Zr3Ti3Sn2Si (P-62m)

The starting structure is a guess, made by putting other elements into another crystal's structure, and relaxing or resizing it with learned potentials.

Structure relaxed by r2SCAN in our DFT code. Relaxed separately: PBEsol (our DFT code), the machine-learned potential PET-MAD-S 1.6 and the hybrid HSE06 (our DFT code).

Computing times, on virtual CPUs of a shared AMD EPYC server
Method | k-points | One run
r2SCAN (our DFT code) | 5×5×9 | 64 s on 1 CPU
r2SCAN (VASP) | 5×5×9 | not given
PBEsol (our DFT code) | 5×5×9 | 27 s on 1 CPU
r2SCAN+D3(BJ)-ATM (our DFT code) | 5×5×9 | 41 s on 1 CPU
HSE06 (our DFT code) | 5×5×9 | 75 s on 6 CPUs
PET-MAD-S 1.6 | n/a | under 1 s on 1 CPU
One run is the wall time to compute the 9-atom cell from scratch, at fixed geometry with those k-points, plus any analysis of its bands, orbitals and charges, which differs between methods.

HSE06 tends to make a metal's bands too wide and its moments too large, so a GGA is often nearer to measurement. The density of states is a broadened average over interpolated bands, and can be 20% or more from the value at the Fermi level itself.

The crystal is hexagonal (P-62m). Its primitive cell in POSCAR format:
Zr3Ti3Sn2Si
1.0
7.2841 0 0
-3.6421 6.3083 0
0 0 3.8816
Si Ti Zr Sn
1 3 3 2
Direct
0 0 0
0.7717 0 0.5
0.2283 0.2283 0.5
0 0.7717 0.5
0.3885 0 0
0.6115 0.6115 0
0 0.3885 0
0.3333 0.6667 0.5
0.6667 0.3333 0.5

At 0 K, PBEsol finds no imaginary vibration at the zone centre.

Formation energy (eV/atom): r2SCAN gives −0.685, PBEsol gives −0.684, PET-MAD-S 1.6 gives −0.659, HSE06 gives −0.714
Bulk modulus (GPa): PBEsol gives 125, PET-MAD-S 1.6 gives 98, HSE06 gives 123
Density of states within 0.4 eV of E_F (states/eV per atom): r2SCAN gives 0.56, PBEsol gives 0.64, HSE06 gives 0.32
Shear modulus (GPa): PBEsol gives 69, PET-MAD-S 1.6 gives 52, HSE06 gives 73